Relaxed structures: P63/mmc Ru(10-10) on Fm-3m LiH(100)

2 cells of Ru(10-10) on 3 of LiH(100), with [1-210] along [011]; the film is strained by +4.5% and −0.8% in the plane and −1.1% along its normal. The learned potential PET-MAD placed the film on the substrate, for up to three pairs of terminations. DFT then relaxed up to 6 Å on each side of the interface, with the rest of the substrate held and the rest of the film rigid, and the same atoms of each slab alone.

The interface (H27Li27Ru20), relaxed in r2SCAN+rVV10:
74
Lattice="2.822 0 0 0 8.4661 0 0 0 40.96" pbc="T T F"
H 1.411 1.412 6.643
H 1.411 4.234 6.643
H 1.411 7.056 6.643
Li 2.821 2.821 6.706
Li 2.821 5.643 6.706
Li 2.821 8.465 6.706
H 0.001 0.001 8.629
Li 1.409 1.412 8.626
H 0.001 2.823 8.629
Li 1.409 4.234 8.626
H 0.001 5.645 8.629
Li 1.409 7.056 8.626
Li 0 0 10.608
H 1.411 1.411 10.608
Li 0 2.822 10.608
H 1.411 4.233 10.608
Li 0 5.644 10.608
H 1.411 7.055 10.608
H 0 0 12.603
Li 1.411 1.411 12.603
H 0 2.822 12.603
Li 1.411 4.233 12.603
H 0 5.644 12.603
Li 1.411 7.055 12.603
Li 0 0 14.599
H 1.411 1.411 14.599
Li 0 2.822 14.599
H 1.411 4.233 14.599
Li 0 5.644 14.599
H 1.411 7.055 14.599
H 0 0 16.594
Li 1.411 1.411 16.594
H 0 2.822 16.594
Li 1.411 4.233 16.594
H 0 5.644 16.594
Li 1.411 7.055 16.594
H 1.412 4.234 18.528
Li 0.001 0.001 18.572
H 1.411 1.379 18.593
Li 0 2.806 18.564
Li 0 5.665 18.565
H 1.412 7.091 18.592
Li 1.413 4.239 20.443
H 0.001 2.757 20.491
H 0.001 5.715 20.49
Li 1.412 1.434 20.584
Li 1.412 7.037 20.588
H 0.001 0.004 20.782
H 1.413 4.238 22.156
Li 0.001 3.05 22.511
Li 0.002 5.424 22.527
Li 0.004 0.005 22.858
H 1.412 1.639 22.892
H 1.412 6.845 22.888
Ru 1.412 2.065 24.598
Ru 1.412 6.445 24.601
Ru 0.002 4.252 25.314
Ru 0.001 0.022 25.416
Ru 0.001 2.149 26.845
Ru 0.001 6.359 26.843
Ru 1.412 0.022 27.609
Ru 1.412 4.255 27.577
Ru 1.413 2.141 29.18
Ru 1.413 6.368 29.181
Ru 0.002 0.022 29.9
Ru 0.002 4.255 29.9
Ru 0.001 2.137 31.491
Ru 0.001 6.37 31.491
Ru 1.412 0.021 32.232
Ru 1.412 4.254 32.232
Ru 1.416 2.136 33.764
Ru 1.416 6.369 33.764
Ru 0.002 0.019 34.39
Ru 0.002 4.252 34.39

The strained slab of P63/mmc Ru(10-10) alone (Ru20), relaxed in r2SCAN+rVV10:
20
Lattice="2.822 0 0 0 8.4661 0 0 0 23.04" pbc="T T F"
Ru 1.415 2.145 6.634
Ru 1.415 6.378 6.634
Ru 0.004 0.029 7.326
Ru 0.004 4.262 7.326
Ru 0.004 2.145 8.829
Ru 0.004 6.378 8.829
Ru 1.415 0.029 9.581
Ru 1.415 4.262 9.581
Ru 1.415 2.145 11.155
Ru 1.415 6.378 11.155
Ru 0.004 0.029 11.878
Ru 0.004 4.262 11.878
Ru 0.004 2.144 13.468
Ru 0.004 6.377 13.468
Ru 1.415 0.028 14.209
Ru 1.415 4.261 14.209
Ru 1.418 2.143 15.741
Ru 1.418 6.376 15.741
Ru 0.005 0.026 16.367
Ru 0.005 4.259 16.367
